Relaxed crystal structures

Ba2SrMoO6 (Fm-3m), relaxed in r2SCAN:
{"group": "Fm-3m", "cell": {"a": 8.596}, "sites": [["Mo", "4a", 0, 0, 0], ["Sr", "4b", 0.5, 0.5, 0.5], ["Ba", "8c", 0.25, 0.25, 0.25], ["O", "24e", 0.223, 0, 0]]}

Ba2SrMoO6 (P21/c), relaxed in r2SCAN:
{"group": "P2_1/n", "cell": {"a": 6.104, "b": 6.046, "c": 8.552, "beta": 89.28}, "sites": [["Mo", "2a", 0, 0, 0], ["Sr", "2d", 0, 0, 0.5], ["Ba", "4e", 0.506, 0.982, 0.2513], ["O", "4e", 0.0697, 0.0115, 0.2188], ["O", "4e", 0.762, 0.2031, 0.0369], ["O", "4e", 0.197, 0.2442, 0.9606]]}

Ra2SrMoO6 (C2/m), relaxed in r2SCAN:
{"group": "C2/m", "cell": {"a": 10.606, "b": 6.115, "c": 6.168, "beta": 125.32}, "sites": [["Ra", "4i", 0.2491, 0, 0.7475], ["Sr", "2a", 0, 0, 0], ["Mo", "2d", 0, 0.5, 0.5], ["O", "4i", 0.2796, 0, 0.2365], ["O", "8j", 0.0227, 0.2773, 0.3034]]}

Sr2La2MoO8 (C2/m), relaxed in r2SCAN:
{"group": "I2/m", "cell": {"a": 7.371, "b": 6.283, "c": 9.04, "beta": 105.86}, "sites": [["Mo", "2a", 0, 0, 0], ["La", "4i", 0.1875, 0, 0.3953], ["Sr", "4i", 0.5869, 0, 0.1989], ["O", "4h", 0, 0.2284, 0.5], ["O", "4g", 0, 0.3007, 0], ["O", "4i", 0.2479, 0, 0.1476], ["O", "4i", 0.9045, 0, 0.1788]]}

Sr2La2MoO8 (P-1), relaxed in r2SCAN:
{"group": "P-1", "cell": {"a": 6.01, "b": 5.981, "c": 7.196, "alpha": 64.89, "beta": 66.01, "gamma": 55.48}, "sites": [["Mo", "1a", 0, 0, 0], ["La", "2i", 0.6, 0.5799, 0.199], ["Sr", "2i", 0.8077, 0.8157, 0.571], ["O", "2i", 0.5539, 0.6877, 0.4961], ["O", "2i", 0.9711, 0.368, 0.8667], ["O", "2i", 0.3893, 0.8264, 0.8849], ["O", "2i", 0.0808, 0.9984, 0.2379]]}

Ba2SrMoO6 (R3), relaxed in r2SCAN:
{"group": "R3", "cell": {"a": 6.087, "c": 15.639}, "sites": [["Mo", "3a", 0, 0, 0], ["Ba", "3a", 0, 0, 0.5166], ["Ba", "3a", 0, 0, 0.7744], ["Sr", "3a", 0, 0, 0.289], ["O", "9b", 0.075, 0.295, 0.0636], ["O", "9b", 0.984, 0.7404, 0.9203]]}

Ra2SrMoO6 (C2/m), relaxed in PBEsol:
{"group": "C2/m", "cell": {"a": 10.507, "b": 6.057, "c": 6.14, "beta": 125.25}, "sites": [["Ra", "4i", 0.2486, 0, 0.7453], ["Sr", "2a", 0, 0, 0], ["Mo", "2d", 0, 0.5, 0.5], ["O", "4i", 0.2795, 0, 0.2255], ["O", "8j", 0.0292, 0.2756, 0.3102]]}

Ba2SrMoO6 (P21/c), relaxed in PBEsol:
{"group": "P2_1/n", "cell": {"a": 6.042, "b": 6.022, "c": 8.494, "beta": 89.25}, "sites": [["Mo", "2a", 0, 0, 0], ["Sr", "2d", 0, 0, 0.5], ["Ba", "4e", 0.5074, 0.9741, 0.2506], ["O", "4e", 0.0743, 0.0173, 0.2192], ["O", "4e", 0.7547, 0.1969, 0.0385], ["O", "4e", 0.1911, 0.2503, 0.9568]]}

Ra2SrMoO6 (R-3), relaxed in r2SCAN:
{"group": "R-3", "cell": {"a": 6.154, "c": 14.93}, "sites": [["Mo", "3a", 0, 0, 0], ["Sr", "3b", 0, 0, 0.5], ["Ra", "6c", 0, 0, 0.2494], ["O", "18f", 0.111, 0.2927, 0.0744]]}

Ra2SrMoO6 (P63mc), relaxed in r2SCAN:
{"group": "P6_3mc", "cell": {"a": 6.09, "c": 11.082}, "sites": [["Mo", "2b", "1/3", "2/3", 0.595], ["Sr", "2b", "1/3", "2/3", 0.8745], ["Ra", "2a", 0, 0, 0.532], ["Ra", "2b", "1/3", "2/3", 0.223], ["O", "6c", 0.4838, 0.5162, 0.5004], ["O", "6c", 0.1855, 0.8145, 0.7011]]}

Ra2SrMoO6 (I4/m), relaxed in r2SCAN:
{"group": "I4/m", "cell": {"a": 6.115, "c": 8.726}, "sites": [["Mo", "2a", 0, 0, 0], ["Sr", "2b", 0, 0, 0.5], ["Ra", "4d", 0, 0.5, 0.25], ["O", "4e", 0, 0, 0.2212], ["O", "8h", 0.1885, 0.2524, 0]]}
